Relaxed surfaces of La4ThPd2Te8 (Pm)

Miller indices refer to the conventional cell with roughly a = 12.7 Å, b = 9.0 Å, c = 12.4 Å, beta = 90.3°. A slab's termination, or an adsorbate's site, needn't be the most stable one. Unless it was free, the lattice is the bulk crystal's, which may come from another functional.

A (100) slab (12 La, 6 Pd, 24 Te and 3 Th atoms), relaxed in r2SCAN+rVV10 with the first 18 atoms held:
45
Lattice="8.9579 0 0 0 12.4674 0 0 0 28.0337" pbc="T T F"
Te 4.479 10.848 11.62
Te 0 10.921 11.579
Te 2.21 5.557 12.122
Te 6.747 5.557 12.122
La 2.227 0.317 13.135
La 6.731 0.317 13.135
Te 4.479 2.644 13.623
Te 0 2.652 13.762
Te 2.221 8.6 14.142
Te 6.737 8.6 14.142
La 0 6.108 14.438
La 4.479 6.163 14.441
Te 4.479 11.875 15.428
Te 0 11.916 15.479
Pd 0 9.187 15.599
Pd 4.479 9.163 15.58
Te 2.234 4.778 16.401
Te 6.723 4.778 16.401
Te 2.237 10.492 7.818
Te 6.721 10.492 7.818
La 0 0.091 8.84
La 4.479 0.025 8.878
Te 4.479 6.873 9.047
Te 0 6.922 9.24
Pd 4.479 9.545 9.201
Pd 0 9.595 9.174
Te 2.235 1.89 10.161
Te 6.723 1.89 10.161
La 4.479 4.128 10.664
Th 2.222 8.418 10.756
Th 6.736 8.418 10.756
La 4.479 2.264 17.001
Th 0 2.264 17.058
La 2.243 10.457 17.159
La 6.715 10.457 17.159
Te 0 8.395 18.248
Te 4.479 8.379 18.22
Te 2.197 0.674 18.742
Te 6.761 0.674 18.742
Pd 2.159 3.343 18.723
Pd 6.799 3.343 18.723
La 2.238 6.267 19.17
La 6.72 6.267 19.17
Te 4.479 4.23 20.069
Te 0 4.259 20.175

A (100) slab (12 La, 6 Pd, 24 Te and 3 Th atoms), relaxed in r2SCAN+rVV10 with the first 21 atoms held:
45
Lattice="8.9579 0 0 0 12.4674 0 0 0 28.0337" pbc="T T F"
Te 2.237 10.492 6.568
Te 6.721 10.492 6.568
La 4.479 0.025 7.628
La 0 0.091 7.59
Te 4.479 6.873 7.797
Pd 0 9.595 7.924
Te 0 6.922 7.99
Pd 4.479 9.545 7.951
Te 2.235 1.89 8.911
Te 6.723 1.89 8.911
La 4.479 4.128 9.414
Th 2.222 8.418 9.506
Th 6.736 8.418 9.506
Te 0 10.921 10.329
Te 4.479 10.848 10.37
Te 2.21 5.557 10.872
Te 6.747 5.557 10.872
La 2.227 0.317 11.885
La 6.731 0.317 11.885
Te 4.479 2.644 12.373
Te 0 2.652 12.512
Te 2.204 8.616 12.956
Te 6.754 8.616 12.956
La 0 6.09 13.113
La 4.479 6.177 13.145
Te 0 11.892 14.13
Te 4.479 11.875 14.079
Pd 4.479 9.039 14.454
Pd 0 8.913 14.579
Te 2.229 4.749 15.081
Te 6.729 4.749 15.081
La 4.479 2.268 15.715
Th 0 2.256 15.767
La 2.237 10.48 15.873
La 6.721 10.48 15.873
Te 4.479 8.532 17.131
Te 0 8.608 17.276
Pd 2.156 3.353 17.429
Pd 6.802 3.353 17.429
Te 2.199 0.689 17.453
Te 6.759 0.689 17.453
La 2.23 6.316 17.797
La 6.727 6.316 17.797
Te 4.479 4.296 18.726
Te 0 4.316 18.835

A (100) slab (12 La, 6 Pd, 24 Te and 3 Th atoms), relaxed in r2SCAN+rVV10 with the first 24 atoms held:
45
Lattice="8.9579 0 0 0 12.4674 0 0 0 28.0337" pbc="T T F"
Te 0 4.259 6.609
Te 4.479 4.23 6.715
La 2.238 6.267 7.614
La 6.72 6.267 7.614
Te 2.197 0.674 8.042
Te 6.761 0.674 8.042
Pd 2.159 3.343 8.06
Pd 6.799 3.343 8.06
Te 0 8.395 8.536
Te 4.479 8.379 8.563
La 2.243 10.457 9.625
La 6.715 10.457 9.625
Th 0 2.264 9.726
La 4.479 2.264 9.782
Te 2.234 4.778 10.382
Te 6.723 4.778 10.382
Pd 0 9.187 11.185
Pd 4.479 9.163 11.203
Te 0 11.916 11.304
Te 4.479 11.875 11.356
La 0 6.108 12.346
La 4.479 6.163 12.343
Te 2.221 8.6 12.642
Te 6.737 8.6 12.642
Te 0 2.62 12.926
Te 4.479 2.623 13.092
La 2.225 0.324 13.683
La 6.733 0.324 13.683
Te 2.178 5.493 14.567
Te 6.78 5.493 14.567
Te 0 10.838 15.184
Te 4.479 10.787 15.17
La 4.479 4.083 16.032
Th 2.221 8.353 15.99
Th 6.737 8.353 15.99
Te 2.237 1.854 16.632
Te 6.721 1.854 16.632
Te 0 6.845 17.497
Pd 0 9.518 17.589
Pd 4.479 9.469 17.568
Te 4.479 6.795 17.679
La 0 0.013 17.92
La 4.479 12.427 17.9
Te 2.236 10.422 18.945
Te 6.722 10.422 18.945

A (100) slab with CO added as an adsorbate (1 C, 12 La, 1 O, 6 Pd, 24 Te and 3 Th atoms), relaxed in r2SCAN+rVV10 with the first 24 atoms held:
47
Lattice="8.9579 0 0 0 12.4674 0 0 0 28.0337" pbc="T T F"
Te 0 4.259 6.609
Te 4.479 4.23 6.715
La 2.238 6.267 7.614
La 6.72 6.267 7.614
Te 2.197 0.674 8.042
Te 6.761 0.674 8.042
Pd 2.159 3.343 8.06
Pd 6.799 3.343 8.06
Te 0 8.395 8.536
Te 4.479 8.379 8.563
La 2.243 10.457 9.625
La 6.715 10.457 9.625
Th 0 2.264 9.726
La 4.479 2.264 9.782
Te 2.234 4.778 10.382
Te 6.723 4.778 10.382
Pd 0 9.187 11.185
Pd 4.479 9.163 11.203
Te 0 11.916 11.304
Te 4.479 11.875 11.356
La 0 6.108 12.346
La 4.479 6.163 12.343
Te 2.221 8.6 12.642
Te 6.737 8.6 12.642
Te 0 2.616 12.924
Te 4.482 2.621 13.094
La 2.231 0.296 13.679
La 6.732 0.328 13.695
Te 2.174 5.493 14.573
Te 6.78 5.503 14.575
Te 4.479 10.799 15.189
Te 8.954 10.85 15.205
La 4.481 4.086 16.03
Th 2.222 8.369 15.976
Th 6.732 8.384 15.981
Te 2.212 1.841 16.556
Te 6.71 1.853 16.659
Te 8.955 6.879 17.485
Pd 4.458 9.499 17.586
Pd 0.003 9.552 17.601
Te 4.481 6.82 17.664
La 4.461 -0.001 18.002
La 8.931 0.05 18.007
Te 2.232 10.352 18.985
Te 6.716 10.423 18.963
C 2.471 0.9 19.581
O 1.482 1.247 20.071

A (100) slab with CO added as an adsorbate (1 C, 12 La, 1 O, 6 Pd, 24 Te and 3 Th atoms), relaxed in r2SCAN+rVV10 with the first 24 atoms held:
47
Lattice="8.9579 0 0 0 12.4674 0 0 0 28.0337" pbc="T T F"
Te 0 4.259 6.609
Te 4.479 4.23 6.715
La 2.238 6.267 7.614
La 6.72 6.267 7.614
Te 2.197 0.674 8.042
Te 6.761 0.674 8.042
Pd 2.159 3.343 8.06
Pd 6.799 3.343 8.06
Te 0 8.395 8.536
Te 4.479 8.379 8.563
La 2.243 10.457 9.625
La 6.715 10.457 9.625
Th 0 2.264 9.726
La 4.479 2.264 9.782
Te 2.234 4.778 10.382
Te 6.723 4.778 10.382
Pd 0 9.187 11.185
Pd 4.479 9.163 11.203
Te 0 11.916 11.304
Te 4.479 11.875 11.356
La 0 6.108 12.346
La 4.479 6.163 12.343
Te 2.221 8.6 12.642
Te 6.737 8.6 12.642
Te 0 2.618 12.925
Te 4.479 2.619 13.092
La 2.222 0.32 13.684
La 6.736 0.32 13.683
Te 2.173 5.492 14.567
Te 6.785 5.492 14.567
Te 0 10.822 15.198
Te 4.479 10.794 15.154
La 4.479 4.083 16.028
Th 2.209 8.355 15.986
Th 6.749 8.355 15.986
Te 2.238 1.855 16.629
Te 6.72 1.855 16.629
Te 0 6.858 17.514
Pd 4.479 9.461 17.535
Pd 0 9.534 17.621
Te 4.479 6.793 17.675
La 4.479 12.426 17.884
La 0 0.044 17.963
Te 2.267 10.403 18.949
Te 6.691 10.404 18.95
C 0 11.962 20.672
O 0 11.702 21.772

A (100) slab with CO added as an adsorbate (1 C, 12 La, 1 O, 6 Pd, 24 Te and 3 Th atoms), relaxed in r2SCAN+rVV10 with the first 24 atoms held:
47
Lattice="8.9579 0 0 0 12.4674 0 0 0 28.0337" pbc="T T F"
Te 0 4.259 6.609
Te 4.479 4.23 6.715
La 2.238 6.267 7.614
La 6.72 6.267 7.614
Te 2.197 0.674 8.042
Te 6.761 0.674 8.042
Pd 2.159 3.343 8.06
Pd 6.799 3.343 8.06
Te 0 8.395 8.536
Te 4.479 8.379 8.563
La 2.243 10.457 9.625
La 6.715 10.457 9.625
Th 0 2.264 9.726
La 4.479 2.264 9.782
Te 2.234 4.778 10.382
Te 6.723 4.778 10.382
Pd 0 9.187 11.185
Pd 4.479 9.163 11.203
Te 0 11.916 11.304
Te 4.479 11.875 11.356
La 0 6.108 12.346
La 4.479 6.163 12.343
Te 2.221 8.6 12.642
Te 6.737 8.6 12.642
Te 0 2.617 12.927
Te 4.479 2.616 13.095
La 2.221 0.314 13.683
La 6.737 0.315 13.683
Te 2.175 5.491 14.563
Te 6.782 5.492 14.564
Te -0.001 10.83 15.18
Te 4.479 10.792 15.174
La 4.479 4.09 16.029
Th 2.216 8.352 15.991
Th 6.741 8.352 15.991
Te 2.243 1.86 16.634
Te 6.715 1.862 16.634
Te 8.957 6.834 17.498
Pd 0.001 9.502 17.593
Pd 4.479 9.465 17.567
Te 4.478 6.794 17.683
La -0.001 0.03 17.942
La 4.48 12.422 17.907
Te 2.236 10.418 18.943
Te 6.722 10.417 18.943
C 0.006 2.542 19.332
O 0.007 3.603 19.706

A (100) slab with CO added as an adsorbate (1 C, 12 La, 1 O, 6 Pd, 24 Te and 3 Th atoms), relaxed in r2SCAN+rVV10 with the first 21 atoms held:
47
Lattice="8.9579 0 0 0 12.4674 0 0 0 28.0337" pbc="T T F"
Te 2.237 10.492 6.568
Te 6.721 10.492 6.568
La 4.479 0.025 7.628
La 0 0.091 7.59
Te 4.479 6.873 7.797
Pd 0 9.595 7.924
Te 0 6.922 7.99
Pd 4.479 9.545 7.951
Te 2.235 1.89 8.911
Te 6.723 1.89 8.911
La 4.479 4.128 9.414
Th 2.222 8.418 9.506
Th 6.736 8.418 9.506
Te 0 10.921 10.329
Te 4.479 10.848 10.37
Te 2.21 5.557 10.872
Te 6.747 5.557 10.872
La 2.227 0.317 11.885
La 6.731 0.317 11.885
Te 4.479 2.644 12.373
Te 0 2.652 12.512
Te 2.171 8.583 12.904
Te 6.786 8.581 12.903
La 0.002 6.065 13.132
La 4.475 6.161 13.177
Te 0.001 11.886 14.133
Te 4.478 11.897 14.072
Pd 4.479 9.143 14.245
Pd 8.957 9.017 14.53
Te 2.22 4.766 15.166
Te 6.739 4.766 15.168
La 4.477 2.267 15.711
Th 0.006 2.257 15.76
La 2.253 10.424 15.855
La 6.705 10.427 15.855
Te 4.483 8.258 16.771
Te 8.957 8.487 17.201
Te 2.196 0.657 17.421
Te 6.763 0.658 17.419
Pd 2.174 3.328 17.474
Pd 6.798 3.33 17.473
La 2.247 6.266 18.032
La 6.745 6.253 17.996
Te 4.475 4.108 18.834
Te 0.004 4.213 18.929
C 4.237 6.991 19.708
O 5.224 7.302 20.221
